HfIr2 (Cmmm)

This crystal was derived from TiIr2 (Cmmm; itself a constructed crystal) by replacing Ti by Hf.

We optimised the atoms and lattice with plane-wave r2SCAN in our DFT code, keeping the symmetry. We then ran PBEsol+SOC (VASP) on the result. For comparison we relaxed it with the hybrid HSE06 (our DFT code) and PBEsol (our DFT code).

Computing times, on virtual CPUs of a shared AMD EPYC server
Method | k-points | One run
r2SCAN (our DFT code) | 10×10×10 | 87 s on 1 CPU
r2SCAN (VASP) | 10×10×10 | not given
PBEsol (our DFT code) | 10×10×10 | 69 s on 1 CPU
PBEsol+SOC (VASP) | 10×10×10 | not given
OFR2 (VASP) | 10×10×10 | not given
r2SCAN+rVV10 (our DFT code) | 10×10×10 | 59 s on 1 CPU
HSE06 (our DFT code) | 8×8×8 | 42 s on 8 CPUs
HISS (our DFT code) | 8×8×8 | 46 s on 8 CPUs
RPA@r2SCAN (VASP) | n/a | not given
One run is the wall time to compute the 6-atom cell from scratch, at fixed geometry with those k-points, plus any analysis of its bands, orbitals and charges, which differs between methods. The RPA's time for a cell covers about twenty starts of its program, on the primitive cell and several k-meshes, which count as one run.

HSE06 tends to make a metal's bands too wide and its moments too large, so a GGA is often nearer to measurement. The density of states is a broadened average over interpolated bands, and can be 20% or more from the value at the Fermi level itself.

The crystal is orthorhombic (Cmmm). Its primitive cell in POSCAR format:
HfIr2
1.0
1.9915 -6.1743 0
1.9915 6.1743 0
0 0 3.8942
Hf Ir
2 4
Direct
0.6537 0.3463 0
0.3463 0.6537 0
0 0 0
0.5 0.5 0.5
0.8359 0.1641 0.5
0.1641 0.8359 0.5

At 0 K, r2SCAN finds no imaginary vibration at the zone centre. The RPA's numerical error is about 5 meV per atom in a crystal with a clear gap and 15 in one without, or at times three times that, so it doesn't resolve smaller differences. In RPA@r2SCAN (VASP), at the r2SCAN geometry, this crystal's formation energy from the elements is −0.894 eV/atom.

Formation energy (eV/atom): r2SCAN gives −0.920, HSE06 gives −0.993, PBEsol gives −0.837
Volume per atom (Å³): r2SCAN gives 15.96, HSE06 gives 15.87, PBEsol gives 15.72
Bulk modulus (GPa): PBEsol gives 270
Density of states at E_F (states/eV per atom): r2SCAN gives 0.56, HSE06 gives 0.44, PBEsol gives 0.60, PBEsol+SOC gives 0.64
Shear modulus (GPa): PBEsol gives 133
Debye temperature from elasticity (K): PBEsol gives 344
Highest phonon at Γ (cm⁻¹): r2SCAN gives 184, HSE06 gives 190, PBEsol gives 186

It has no band gap in r2SCAN, and the states at the Fermi level are mainly Ir d. It has none in HSE06 or HISS either.